Relaxed surfaces of SrFe12O19 (P63/mmc)

Miller indices refer to the conventional cell with roughly a = 5.9 Å, c = 23.1 Å. A slab's termination, or an adsorbate's site, needn't be the most stable one. Unless it was free, the lattice is the bulk crystal's, which may come from another functional.

A (10-10) slab (48 Fe, 76 O and 4 Sr atoms, net moment 84 μB), relaxed in r2SCAN+U:
128
Lattice="5.9011 0 0 0 23.0408 0 0 0 27.3245" pbc="T T F"
Sr 2.946 5.787 6.85
O 5.9 5.757 6.841
O 1.536 3.642 7.318
O 4.35 3.645 7.315
O 1.639 8.041 7.377
O 4.258 8.039 7.379
Fe 2.946 2.713 8.063
Fe 5.897 4.399 8.064
O 5.9 21.561 8.121
Fe 5.9 7.17 8.234
Fe 2.949 8.909 8.16
O 5.899 12.935 8.213
Fe 5.899 0.413 8.35
O 2.95 21.597 8.332
Fe 5.899 11.039 8.383
O 2.948 12.915 8.415
O 1.62 1.246 8.936
O 4.277 1.247 8.935
O 1.66 10.232 8.978
O 4.238 10.232 8.977
Fe 1.42 20.593 9.045
Fe 4.479 20.593 9.044
O 1.325 5.809 9.062
O 4.579 5.805 9.059
Fe 1.42 13.926 9.127
Fe 4.477 13.926 9.128
Fe 2.949 -0.002 9.665
O 2.95 19.349 9.711
O -0.001 19.489 9.744
O 5.899 3.474 9.776
Fe 2.948 11.521 9.784
O 5.899 15.015 9.831
O 2.948 15.164 9.773
O 2.948 3.554 9.867
Fe 2.951 5.741 9.943
O 2.95 7.999 9.944
O 5.899 8.084 9.957
Fe 2.949 17.262 10.052
Fe 1.46 2.486 10.619
Fe 4.437 2.486 10.619
O 1.55 21.796 10.641
O 4.349 21.796 10.641
O 1.549 12.736 10.731
O 4.347 12.736 10.731
Fe 1.471 9.025 10.759
Fe 4.427 9.026 10.759
O 1.394 17.254 10.96
O 4.505 17.255 10.96
O 2.949 1.18 11.362
Sr 0.001 5.75 11.439
O 5.899 1.282 11.502
O 2.949 10.35 11.467
Fe 0.001 18.627 11.513
Fe 2.951 20.48 11.536
Fe 5.9 22.423 11.549
O 5.899 10.25 11.602
Fe 2.947 14.07 11.646
Fe 5.9 15.901 11.594
Fe 5.899 12.14 11.669
O 2.947 5.764 11.759
O 1.44 3.453 12.33
O 4.457 3.453 12.33
O 1.45 8.061 12.44
O 4.447 8.061 12.44
O 1.5 19.58 12.387
O 4.402 19.58 12.387
O 1.504 14.972 12.499
O 4.39 14.973 12.499
O 5.897 17.285 13.069
Fe 2.95 0.62 13.158
Fe 5.9 2.549 13.182
Fe 2.949 4.381 13.235
O 2.951 21.771 13.225
Fe 2.948 7.106 13.314
Fe 5.899 8.959 13.292
Fe 2.948 10.902 13.279
O 2.947 12.802 13.327
Sr 2.966 17.278 13.386
O 0.001 21.87 13.361
O 5.897 12.7 13.466
O 1.554 5.735 13.869
O 4.344 5.735 13.868
O 1.398 1.216 14.097
O 4.502 1.216 14.097
Fe 1.479 20.546 14.068
Fe 4.425 20.545 14.069
O 1.396 10.276 14.187
O 4.498 10.276 14.187
Fe 1.483 14.006 14.209
Fe 4.407 14.006 14.209
Fe 5.899 5.742 14.776
Fe 0.008 17.252 14.885
O 0.003 19.518 14.883
O 2.951 19.604 14.87
Fe 0.001 0.001 15.044
O 2.95 3.495 14.998
O 5.895 15.073 14.962
O 5.9 3.643 15.055
O 5.898 7.828 15.117
O 2.948 7.969 15.084
O 2.945 14.993 15.053
Fe 5.897 11.518 15.163
Fe 1.528 2.406 15.701
Fe 4.372 2.405 15.701
Fe 1.526 9.072 15.783
Fe 4.368 9.072 15.783
O 1.641 17.319 15.766
O 4.285 17.334 15.766
O 4.613 21.752 15.848
O 1.323 12.767 15.894
O 4.567 12.765 15.892
O 1.289 21.751 15.851
O 0 1.394 16.413
Fe 2.952 22.559 16.444
O 5.898 10.076 16.496
Fe 2.944 11.933 16.478
O 2.95 1.414 16.615
Fe 2.953 18.69 16.594
O 2.947 10.041 16.707
Fe 0 20.429 16.667
Fe 5.888 14.233 16.766
Fe 2.934 15.92 16.763
O 1.304 19.553 17.448
O 1.379 15.171 17.517
O 4.469 15.161 17.509
O 4.584 19.567 17.45
O 2.96 17.276 17.987
Sr 5.86 17.307 17.982

A (10-10) slab with H added as an adsorbate (48 Fe, 1 H, 76 O and 4 Sr atoms, net moment 83 μB), relaxed in r2SCAN+U with the first 38 atoms held:
129
Lattice="5.9011 0 0 0 23.0408 0 0 0 27.3245" pbc="T T F"
Sr 2.946 5.787 6.85
O 5.9 5.757 6.841
O 1.536 3.642 7.318
O 4.35 3.645 7.315
O 1.639 8.041 7.377
O 4.258 8.039 7.379
Fe 2.946 2.713 8.063
Fe 5.897 4.399 8.064
O 5.9 21.561 8.121
Fe 5.9 7.17 8.234
Fe 2.949 8.909 8.16
O 5.899 12.935 8.213
Fe 5.899 0.413 8.35
O 2.95 21.597 8.332
Fe 5.899 11.039 8.383
O 2.948 12.915 8.415
O 1.62 1.246 8.936
O 4.277 1.247 8.935
O 1.66 10.232 8.978
O 4.238 10.232 8.977
Fe 1.42 20.593 9.045
Fe 4.479 20.593 9.044
O 1.325 5.809 9.062
O 4.579 5.805 9.059
Fe 1.42 13.926 9.127
Fe 4.477 13.926 9.128
Fe 2.949 -0.002 9.665
O 2.95 19.349 9.711
O -0.001 19.489 9.744
O 5.899 3.474 9.776
Fe 2.948 11.521 9.784
O 5.899 15.015 9.831
O 2.948 15.164 9.773
O 2.948 3.554 9.867
Fe 2.951 5.741 9.943
O 2.95 7.999 9.944
O 5.899 8.084 9.957
Fe 2.949 17.262 10.052
Fe 1.456 2.493 10.624
Fe 4.434 2.492 10.622
O 1.548 21.808 10.625
O 4.345 21.797 10.62
O 1.554 12.731 10.732
O 4.351 12.734 10.735
Fe 1.471 9.027 10.764
Fe 4.427 9.026 10.765
O 1.384 17.247 10.944
O 4.489 17.245 11.011
O 2.939 1.187 11.351
Sr 0.01 5.762 11.438
O 5.888 1.302 11.492
O 2.949 10.346 11.472
Fe 0.007 18.608 11.512
Fe 2.972 20.476 11.498
Fe 5.889 22.448 11.502
O 5.899 10.25 11.608
Fe 0.009 15.892 11.615
Fe 0.003 12.15 11.686
Fe 2.97 14.063 11.657
O 2.931 5.752 11.771
O 1.426 3.463 12.34
O 4.426 3.45 12.345
O 1.51 19.578 12.315
O 1.443 8.045 12.443
O 4.451 8.04 12.443
O 4.393 19.541 12.371
O 1.513 14.966 12.478
O 4.411 14.973 12.51
Fe 2.914 0.607 13.13
O 0.083 17.274 13.143
Fe 5.877 2.578 13.206
O 2.966 21.763 13.156
Fe 2.931 4.361 13.273
Fe 2.943 7.099 13.318
Fe 5.897 8.961 13.293
Fe 2.951 10.921 13.281
O 2.959 12.819 13.343
O 5.833 21.862 13.289
Sr 2.974 17.302 13.352
O 0.01 12.725 13.476
O 1.548 5.707 13.911
O 4.317 5.704 13.911
Fe 1.483 20.589 13.945
O 1.35 1.218 14.047
Fe 4.403 20.481 14.048
O 4.455 1.183 14.08
O 1.398 10.286 14.182
O 4.503 10.282 14.179
Fe 1.507 14.048 14.211
Fe 4.398 14.064 14.259
Fe 5.883 5.725 14.799
O 0.042 19.562 14.797
O 2.915 19.587 14.872
Fe 5.866 23.016 14.944
O 0.029 15.119 15.018
O 2.929 15.095 15.003
Fe 5.875 17.216 14.982
O 2.916 3.398 15.085
O 5.864 3.56 15.069
O 5.894 7.825 15.118
O 2.945 7.978 15.077
Fe 5.9 11.549 15.152
O 1.336 21.857 15.544
Fe 1.483 2.292 15.716
Fe 4.31 2.26 15.733
O 4.187 17.373 15.718
Fe 1.525 9.086 15.777
Fe 4.37 9.083 15.775
O 4.447 21.806 15.827
O 1.34 12.79 15.91
O 4.572 12.789 15.879
O 1.26 17.712 16.321
O 5.854 1.295 16.415
O 5.899 10.092 16.483
Fe 2.965 11.943 16.474
H 4.851 21.176 16.47
O 2.868 1.121 16.586
Fe 0.939 19.625 16.553
O 2.95 10.049 16.703
Fe 2.723 22.236 16.689
Fe 0.106 14.243 16.819
Fe 3.047 15.993 16.915
Fe 3.604 18.872 16.892
O 2.437 20.487 17.435
O 5.263 19.586 17.479
O 4.577 15.095 17.599
O 1.471 15.189 17.62
O 3.331 17.523 18.164
Sr 5.848 17.046 18.364

A (10-10) slab with H added as an adsorbate (48 Fe, 1 H, 76 O and 4 Sr atoms, net moment 83 μB), relaxed in r2SCAN+U with the first 38 atoms held:
129
Lattice="5.9011 0 0 0 23.0408 0 0 0 27.3245" pbc="T T F"
Sr 2.946 5.787 6.85
O 5.9 5.757 6.841
O 1.536 3.642 7.318
O 4.35 3.645 7.315
O 1.639 8.041 7.377
O 4.258 8.039 7.379
Fe 2.946 2.713 8.063
Fe 5.897 4.399 8.064
O 5.9 21.561 8.121
Fe 5.9 7.17 8.234
Fe 2.949 8.909 8.16
O 5.899 12.935 8.213
Fe 5.899 0.413 8.35
O 2.95 21.597 8.332
Fe 5.899 11.039 8.383
O 2.948 12.915 8.415
O 1.62 1.246 8.936
O 4.277 1.247 8.935
O 1.66 10.232 8.978
O 4.238 10.232 8.977
Fe 1.42 20.593 9.045
Fe 4.479 20.593 9.044
O 1.325 5.809 9.062
O 4.579 5.805 9.059
Fe 1.42 13.926 9.127
Fe 4.477 13.926 9.128
Fe 2.949 -0.002 9.665
O 2.95 19.349 9.711
O -0.001 19.489 9.744
O 5.899 3.474 9.776
Fe 2.948 11.521 9.784
O 5.899 15.015 9.831
O 2.948 15.164 9.773
O 2.948 3.554 9.867
Fe 2.951 5.741 9.943
O 2.95 7.999 9.944
O 5.899 8.084 9.957
Fe 2.949 17.262 10.052
Fe 1.458 2.494 10.614
Fe 4.435 2.492 10.613
O 1.552 21.794 10.646
O 4.344 21.793 10.635
O 1.551 12.73 10.725
O 4.35 12.727 10.722
Fe 1.472 9.026 10.759
Fe 4.427 9.026 10.759
O 4.514 17.263 10.949
O 1.407 17.263 10.993
O 2.941 1.19 11.354
Sr 0.004 5.775 11.435
O 5.892 1.302 11.496
O 2.95 10.339 11.466
Fe 0.014 18.622 11.536
Fe 2.954 20.474 11.547
Fe 5.892 22.442 11.523
O 5.9 10.243 11.604
Fe 2.948 14.068 11.645
Fe 0.007 15.894 11.597
Fe 0 12.138 11.667
O 2.943 5.773 11.76
O 1.432 3.491 12.312
O 4.434 3.473 12.32
O 1.446 8.052 12.438
O 4.451 8.055 12.441
O 1.515 19.587 12.437
O 4.408 19.576 12.429
O 4.413 14.947 12.48
O 1.502 14.954 12.498
Fe 2.919 0.633 13.14
O 5.845 17.284 13.092
Fe 5.889 2.606 13.167
Fe 2.94 4.398 13.237
O 2.984 21.787 13.201
Fe 2.948 7.115 13.316
Fe 0 8.963 13.292
Fe 2.954 10.875 13.283
O 2.964 12.767 13.309
O 5.856 21.915 13.331
Sr 3.047 17.252 13.42
O 0.009 12.661 13.467
O 1.552 5.732 13.877
O 4.336 5.73 13.873
O 1.37 1.299 14.047
O 4.456 1.262 14.083
Fe 1.546 20.584 14.1
Fe 4.47 20.57 14.073
O 1.405 10.247 14.194
O 4.505 10.254 14.197
Fe 1.533 13.963 14.222
Fe 4.421 13.962 14.197
Fe 5.893 5.764 14.779
Fe 0.114 16.997 14.884
Fe 5.854 0.077 14.954
O 5.88 3.65 15.049
O 0.022 14.991 14.983
O 2.99 14.973 14.978
O 3.031 19.717 15.029
O 0.069 19.75 15.028
O 2.935 3.505 15.055
O 5.9 7.808 15.127
O 2.953 7.952 15.089
Fe 0.013 11.504 15.174
O 1.419 22.019 15.556
Fe 1.499 2.413 15.687
Fe 4.352 2.405 15.707
O 1.715 17.309 15.676
Fe 1.533 9.054 15.795
Fe 4.375 9.056 15.794
O 4.457 17.311 15.837
O 1.356 12.721 15.888
O 4.586 12.739 15.92
O 4.558 21.949 15.972
O 5.884 1.428 16.412
O 0.005 10.051 16.507
Fe 2.966 11.903 16.499
O 2.916 1.316 16.599
Fe 3.414 18.662 16.647
Fe 2.857 22.484 16.644
O 2.955 10.008 16.728
Fe 0.064 20.702 16.732
Fe 5.877 14.197 16.836
Fe 2.944 15.921 16.808
O 1.422 15.077 17.551
O 4.529 15.185 17.588
O 4.928 19.521 17.607
O 1.801 21.21 17.803
Sr 0.21 17.193 18.018
O 2.719 17.615 18.003
H 2.07 20.839 18.649

A (10-10) slab with H added as an adsorbate (48 Fe, 1 H, 76 O and 4 Sr atoms, net moment 83 μB), relaxed in r2SCAN+U with the first 38 atoms held:
129
Lattice="5.9011 0 0 0 23.0408 0 0 0 27.3245" pbc="T T F"
Sr 2.946 5.787 6.85
O 5.9 5.757 6.841
O 1.536 3.642 7.318
O 4.35 3.645 7.315
O 1.639 8.041 7.377
O 4.258 8.039 7.379
Fe 2.946 2.713 8.063
Fe 5.897 4.399 8.064
O 5.9 21.561 8.121
Fe 5.9 7.17 8.234
Fe 2.949 8.909 8.16
O 5.899 12.935 8.213
Fe 5.899 0.413 8.35
O 2.95 21.597 8.332
Fe 5.899 11.039 8.383
O 2.948 12.915 8.415
O 1.62 1.246 8.936
O 4.277 1.247 8.935
O 1.66 10.232 8.978
O 4.238 10.232 8.977
Fe 1.42 20.593 9.045
Fe 4.479 20.593 9.044
O 1.325 5.809 9.062
O 4.579 5.805 9.059
Fe 1.42 13.926 9.127
Fe 4.477 13.926 9.128
Fe 2.949 -0.002 9.665
O 2.95 19.349 9.711
O -0.001 19.489 9.744
O 5.899 3.474 9.776
Fe 2.948 11.521 9.784
O 5.899 15.015 9.831
O 2.948 15.164 9.773
O 2.948 3.554 9.867
Fe 2.951 5.741 9.943
O 2.95 7.999 9.944
O 5.899 8.084 9.957
Fe 2.949 17.262 10.052
Fe 1.458 2.493 10.614
Fe 4.435 2.492 10.614
O 1.554 21.797 10.641
O 4.346 21.794 10.632
O 1.548 12.728 10.724
O 4.346 12.731 10.726
Fe 1.471 9.026 10.759
Fe 4.426 9.026 10.759
O 1.398 17.258 10.974
O 4.505 17.262 10.976
O 2.941 1.191 11.352
Sr 0.005 5.771 11.434
O 5.892 1.303 11.494
O 2.948 10.339 11.466
Fe 0.026 18.622 11.535
Fe 2.965 20.474 11.541
Fe 5.895 22.443 11.517
O 5.898 10.243 11.605
Fe 2.942 14.066 11.646
Fe 0.008 15.896 11.601
Fe 5.897 12.139 11.669
O 2.939 5.77 11.761
O 1.431 3.489 12.314
O 4.433 3.471 12.322
O 4.449 8.049 12.438
O 1.444 8.052 12.439
O 1.519 19.589 12.417
O 4.419 19.573 12.422
O 1.487 14.944 12.489
O 4.396 14.961 12.492
Fe 2.92 0.631 13.138
O 5.886 17.282 13.114
Fe 5.888 2.602 13.17
Fe 2.938 4.392 13.241
O 2.988 21.786 13.19
Fe 2.945 7.11 13.314
Fe 5.895 8.958 13.29
Fe 2.946 10.881 13.281
O 2.945 12.773 13.312
O 5.861 21.909 13.321
Sr 3.135 17.247 13.42
O 5.893 12.67 13.467
O 1.549 5.727 13.88
O 4.33 5.725 13.878
O 1.369 1.293 14.043
O 4.459 1.256 14.078
Fe 1.545 20.585 14.079
Fe 4.473 20.568 14.069
O 4.495 10.25 14.191
O 1.395 10.253 14.192
Fe 1.494 13.968 14.215
Fe 4.384 13.986 14.207
Fe 5.889 5.754 14.781
Fe 0.19 17.047 14.918
Fe 5.856 0.064 14.95
O 2.933 14.982 14.991
O 5.899 15.014 14.993
O 0.078 19.724 15.006
O 3.027 19.699 14.986
O 2.934 3.492 15.061
O 5.879 3.639 15.052
O 5.893 7.807 15.125
O 2.944 7.953 15.087
Fe 5.897 11.502 15.162
O 1.419 22.006 15.542
Fe 1.499 2.395 15.689
Fe 4.35 2.388 15.708
Fe 1.522 9.053 15.791
Fe 4.364 9.056 15.791
O 4.514 17.322 15.8
O 1.79 17.368 15.761
O 1.313 12.738 15.911
O 4.544 12.72 15.884
O 4.555 21.923 15.939
O 5.882 1.41 16.411
O 5.894 10.053 16.501
Fe 2.926 11.902 16.494
O 2.916 1.286 16.591
Fe 3.339 18.584 16.576
Fe 2.858 22.448 16.629
O 2.942 10.008 16.726
Fe 0.047 20.652 16.721
Fe 5.78 14.171 16.821
Fe 2.775 15.868 16.877
O 4.335 15.016 17.58
O 1.204 15.158 17.62
O 4.847 19.525 17.578
O 1.799 21.152 17.773
O 3.012 17.473 18.058
Sr 5.553 17.09 18.165
H 2.11 20.732 18.58

A (10-10) slab with H added as an adsorbate (48 Fe, 1 H, 76 O and 4 Sr atoms, net moment 81 μB), relaxed in r2SCAN+U with the first 38 atoms held:
129
Lattice="5.9011 0 0 0 23.0408 0 0 0 27.3245" pbc="T T F"
Sr 2.946 5.787 6.85
O 5.9 5.757 6.841
O 1.536 3.642 7.318
O 4.35 3.645 7.315
O 1.639 8.041 7.377
O 4.258 8.039 7.379
Fe 2.946 2.713 8.063
Fe 5.897 4.399 8.064
O 5.9 21.561 8.121
Fe 5.9 7.17 8.234
Fe 2.949 8.909 8.16
O 5.899 12.935 8.213
Fe 5.899 0.413 8.35
O 2.95 21.597 8.332
Fe 5.899 11.039 8.383
O 2.948 12.915 8.415
O 1.62 1.246 8.936
O 4.277 1.247 8.935
O 1.66 10.232 8.978
O 4.238 10.232 8.977
Fe 1.42 20.593 9.045
Fe 4.479 20.593 9.044
O 1.325 5.809 9.062
O 4.579 5.805 9.059
Fe 1.42 13.926 9.127
Fe 4.477 13.926 9.128
Fe 2.949 -0.002 9.665
O 2.95 19.349 9.711
O -0.001 19.489 9.744
O 5.899 3.474 9.776
Fe 2.948 11.521 9.784
O 5.899 15.015 9.831
O 2.948 15.164 9.773
O 2.948 3.554 9.867
Fe 2.951 5.741 9.943
O 2.95 7.999 9.944
O 5.899 8.084 9.957
Fe 2.949 17.262 10.052
Fe 1.461 2.484 10.607
Fe 4.43 2.489 10.629
O 1.548 21.792 10.638
O 4.351 21.795 10.637
O 1.554 12.736 10.727
O 4.349 12.731 10.723
Fe 1.471 9.027 10.751
Fe 4.426 9.023 10.757
O 1.403 17.26 10.996
O 4.503 17.26 10.979
O 2.943 1.185 11.367
Sr 5.892 5.741 11.429
O 5.891 1.289 11.489
O 2.951 10.343 11.462
Fe 5.897 18.621 11.54
Fe 2.951 20.481 11.533
Fe 5.9 22.438 11.533
O 5.899 10.244 11.6
Fe 0.003 15.9 11.613
Fe 0.001 12.138 11.659
Fe 2.957 14.063 11.65
O 2.973 5.769 11.752
O 4.454 3.443 12.341
O 1.431 3.471 12.304
O 4.452 8.045 12.435
O 1.454 8.057 12.427
O 1.506 19.58 12.412
O 4.402 19.591 12.407
O 1.519 14.973 12.507
O 4.411 14.958 12.494
O 5.882 17.274 13.136
Fe 2.923 0.653 13.189
Fe 0.028 2.518 13.173
Fe 2.93 4.393 13.188
O 2.952 21.797 13.18
Fe 2.942 7.111 13.312
Fe 0.002 8.954 13.275
Fe 2.953 10.888 13.274
O 2.967 12.78 13.307
Sr 2.926 17.228 13.444
O 0.005 21.924 13.356
O 0.013 12.679 13.45
O 1.523 5.747 13.82
O 4.311 5.724 13.884
Fe 1.462 20.619 14.034
Fe 4.457 20.638 14.031
O 1.368 1.253 14.066
O 4.467 1.276 14.144
O 1.407 10.238 14.177
O 4.5 10.244 14.178
Fe 1.53 13.99 14.219
Fe 4.438 13.986 14.208
Fe 5.884 5.796 14.754
O 0.003 19.611 14.897
O 2.856 3.558 15.019
O 5.872 3.704 15.024
O 0.032 15.015 15.021
O 2.995 14.973 15.017
Fe 5.894 17.142 14.969
O 2.967 19.78 14.993
Fe 0.048 0.072 15.109
O 5.897 7.811 15.116
O 2.947 7.945 15.084
Fe 0.008 11.475 15.119
Fe 4.347 2.503 15.653
Fe 1.427 2.646 15.755
Fe 4.372 9.047 15.784
Fe 1.531 9.05 15.788
O 1.369 12.675 15.84
O 1.402 21.913 15.814
O 4.564 21.907 15.814
O 4.589 12.704 15.879
O 1.581 17.347 15.866
O 4.354 17.278 15.988
O 0.035 1.593 16.414
O 0.001 10.048 16.487
Fe 2.978 11.877 16.486
Fe 2.971 20.99 16.571
O 2.954 9.989 16.728
Fe 0.007 20.434 16.656
O 2.859 1.821 16.79
Fe 0.07 14.047 16.804
H 2.752 0.869 16.888
Fe 2.974 18.373 16.852
Fe 3.086 15.657 16.955
O 4.307 19.849 17.439
O 1.61 19.85 17.434
O 1.515 14.842 17.598
O 4.655 14.959 17.69
Sr 0.299 16.921 18.15
O 2.808 17.159 18.237

A (10-10) slab with H added as an adsorbate (48 Fe, 1 H, 76 O and 4 Sr atoms, net moment 83 μB), relaxed in r2SCAN+U with the first 38 atoms held:
129
Lattice="5.9011 0 0 0 23.0408 0 0 0 27.3245" pbc="T T F"
Sr 2.946 5.787 6.85
O 5.9 5.757 6.841
O 1.536 3.642 7.318
O 4.35 3.645 7.315
O 1.639 8.041 7.377
O 4.258 8.039 7.379
Fe 2.946 2.713 8.063
Fe 5.897 4.399 8.064
O 5.9 21.561 8.121
Fe 5.9 7.17 8.234
Fe 2.949 8.909 8.16
O 5.899 12.935 8.213
Fe 5.899 0.413 8.35
O 2.95 21.597 8.332
Fe 5.899 11.039 8.383
O 2.948 12.915 8.415
O 1.62 1.246 8.936
O 4.277 1.247 8.935
O 1.66 10.232 8.978
O 4.238 10.232 8.977
Fe 1.42 20.593 9.045
Fe 4.479 20.593 9.044
O 1.325 5.809 9.062
O 4.579 5.805 9.059
Fe 1.42 13.926 9.127
Fe 4.477 13.926 9.128
Fe 2.949 -0.002 9.665
O 2.95 19.349 9.711
O -0.001 19.489 9.744
O 5.899 3.474 9.776
Fe 2.948 11.521 9.784
O 5.899 15.015 9.831
O 2.948 15.164 9.773
O 2.948 3.554 9.867
Fe 2.951 5.741 9.943
O 2.95 7.999 9.944
O 5.899 8.084 9.957
Fe 2.949 17.262 10.052
Fe 1.46 2.488 10.618
Fe 4.436 2.489 10.618
O 1.549 21.797 10.64
O 4.346 21.796 10.64
O 1.552 12.734 10.728
O 4.351 12.731 10.725
Fe 1.472 9.025 10.759
Fe 4.427 9.026 10.76
O 1.4 17.261 10.981
O 4.502 17.258 10.974
O 2.947 1.181 11.362
Sr 0.002 5.761 11.441
O 5.898 1.285 11.502
O 2.95 10.347 11.465
Fe 5.897 18.627 11.522
Fe 2.943 20.479 11.536
Fe 5.897 22.427 11.543
O 0 10.249 11.602
Fe 2.955 14.056 11.647
Fe 0.004 15.898 11.597
Fe 0.001 12.14 11.668
O 2.949 5.768 11.759
O 1.439 3.457 12.328
O 4.454 3.457 12.328
O 1.451 8.061 12.44
O 4.451 8.063 12.442
O 1.488 19.587 12.391
O 4.398 19.584 12.387
O 1.511 14.972 12.486
O 4.409 14.962 12.478
O 5.896 17.284 13.108
Fe 2.942 0.626 13.158
Fe 5.896 2.558 13.181
Fe 2.947 4.388 13.232
O 2.941 21.774 13.224
Fe 2.95 7.112 13.317
Fe 0.002 8.966 13.293
Fe 2.954 10.898 13.279
O 2.961 12.792 13.312
Sr 2.944 17.233 13.377
O 5.891 21.876 13.355
O 0.011 12.698 13.463
O 1.553 5.738 13.867
O 4.343 5.737 13.868
O 1.39 1.224 14.095
O 4.492 1.225 14.096
Fe 1.465 20.554 14.067
Fe 4.418 20.557 14.06
O 1.403 10.274 14.189
O 4.508 10.278 14.19
Fe 1.503 14.009 14.206
Fe 4.439 14.005 14.199
Fe 5.899 5.752 14.777
Fe 5.899 17.269 14.93
O 5.888 19.527 14.894
O 2.944 19.607 14.861
Fe 5.886 0.014 15.036
O 2.943 3.502 14.997
O 2.977 15.004 14.964
O 0.017 15.081 14.983
O 5.895 3.65 15.056
O 0.002 7.829 15.121
O 2.953 7.971 15.085
Fe 0.008 11.527 15.168
Fe 1.52 2.414 15.699
Fe 4.364 2.417 15.7
Fe 1.533 9.076 15.786
Fe 4.376 9.075 15.785
O 1.273 21.769 15.833
O 4.59 21.764 15.841
O 1.351 12.764 15.881
O 4.586 12.78 15.902
O 1.624 17.343 15.856
O 4.286 17.334 15.882
O 5.892 1.4 16.412
Fe 2.932 22.575 16.438
O 0.005 10.08 16.499
Fe 2.969 11.93 16.474
O 2.941 1.426 16.618
Fe 2.968 18.723 16.569
O 2.956 10.038 16.713
Fe 5.879 20.455 16.672
Fe 0.041 14.24 16.807
Fe 3.028 15.835 16.759
O 1.298 19.638 17.45
O 4.577 19.581 17.484
O 1.475 15.109 17.551
O 4.579 15.189 17.605
Sr 0.208 17.286 17.988
O 2.767 17.508 18.219
H 3.295 17.848 18.945

A (10-10) slab with H added as an adsorbate (48 Fe, 1 H, 76 O and 4 Sr atoms, net moment 85 μB), relaxed in r2SCAN+U with the first 38 atoms held:
129
Lattice="5.9011 0 0 0 23.0408 0 0 0 27.3245" pbc="T T F"
Sr 2.946 5.787 6.85
O 5.9 5.757 6.841
O 1.536 3.642 7.318
O 4.35 3.645 7.315
O 1.639 8.041 7.377
O 4.258 8.039 7.379
Fe 2.946 2.713 8.063
Fe 5.897 4.399 8.064
O 5.9 21.561 8.121
Fe 5.9 7.17 8.234
Fe 2.949 8.909 8.16
O 5.899 12.935 8.213
Fe 5.899 0.413 8.35
O 2.95 21.597 8.332
Fe 5.899 11.039 8.383
O 2.948 12.915 8.415
O 1.62 1.246 8.936
O 4.277 1.247 8.935
O 1.66 10.232 8.978
O 4.238 10.232 8.977
Fe 1.42 20.593 9.045
Fe 4.479 20.593 9.044
O 1.325 5.809 9.062
O 4.579 5.805 9.059
Fe 1.42 13.926 9.127
Fe 4.477 13.926 9.128
Fe 2.949 -0.002 9.665
O 2.95 19.349 9.711
O -0.001 19.489 9.744
O 5.899 3.474 9.776
Fe 2.948 11.521 9.784
O 5.899 15.015 9.831
O 2.948 15.164 9.773
O 2.948 3.554 9.867
Fe 2.951 5.741 9.943
O 2.95 7.999 9.944
O 5.899 8.084 9.957
Fe 2.949 17.262 10.052
Fe 1.461 2.486 10.617
Fe 4.436 2.486 10.617
O 1.551 21.793 10.644
O 4.349 21.794 10.643
O 1.548 12.736 10.728
O 4.343 12.739 10.731
Fe 1.471 9.024 10.757
Fe 4.427 9.025 10.757
O 1.395 17.257 10.966
O 4.5 17.259 10.977
O 2.949 1.18 11.363
Sr 0.002 5.745 11.438
O 5.9 1.281 11.501
O 2.947 10.35 11.465
Fe 0.011 18.636 11.526
Fe 2.947 20.482 11.548
O 5.897 10.249 11.601
Fe 2.942 14.072 11.643
Fe 5.9 15.905 11.596
Fe 0 22.42 11.554
Fe 5.896 12.137 11.662
O 2.947 5.77 11.755
O 1.438 3.462 12.32
O 4.461 3.462 12.32
O 1.45 8.063 12.438
O 4.444 8.061 12.437
O 1.502 19.586 12.412
O 4.405 19.581 12.401
O 1.493 14.963 12.496
O 4.381 14.976 12.506
O 0.002 17.283 13.088
Fe 2.954 0.628 13.164
Fe 5.9 2.549 13.172
Fe 2.949 4.385 13.222
O 2.958 21.772 13.229
Fe 2.947 7.104 13.311
Fe 5.896 8.951 13.288
Fe 2.942 10.89 13.276
O 2.936 12.792 13.32
Sr 3.019 17.293 13.385
O 0.005 21.872 13.364
O 5.884 12.689 13.46
O 1.549 5.741 13.856
O 4.344 5.741 13.856
O 1.403 1.245 14.09
O 4.504 1.242 14.091
Fe 1.497 20.56 14.109
Fe 4.426 20.559 14.077
O 1.392 10.265 14.188
O 4.49 10.26 14.186
Fe 1.468 13.984 14.198
Fe 4.384 13.993 14.207
Fe 5.897 5.745 14.77
Fe 0.053 17.176 14.902
O 0.014 19.537 14.938
O 2.966 19.582 14.893
Fe 0.01 0.014 15.047
O 2.952 3.521 14.983
O 5.883 15.043 14.972
O 0 3.671 15.058
O 5.894 7.821 15.118
O 2.942 7.958 15.085
Fe 5.886 11.493 15.148
O 2.915 14.973 15.054
Fe 1.526 2.442 15.694
Fe 4.378 2.438 15.694
Fe 1.52 9.058 15.785
Fe 4.362 9.058 15.785
O 4.335 17.296 15.767
O 1.326 21.81 15.823
O 4.569 21.813 15.817
O 1.305 12.742 15.891
O 4.544 12.729 15.873
O 1.646 17.293 15.864
O 0.003 1.422 16.409
Fe 2.946 22.656 16.374
O 5.89 10.063 16.497
Fe 2.924 11.909 16.479
O 2.951 1.492 16.64
Fe 3.068 18.614 16.609
O 2.94 10.02 16.717
Fe 5.817 20.421 16.665
Fe 5.848 14.16 16.763
Fe 2.873 15.845 16.801
O 4.386 15.045 17.505
O 4.507 19.489 17.531
O 1.299 15.108 17.556
O 1.458 19.562 17.612
O 3.024 17.168 18.025
Sr 5.711 17.179 18.011
H 1.871 20.029 18.346
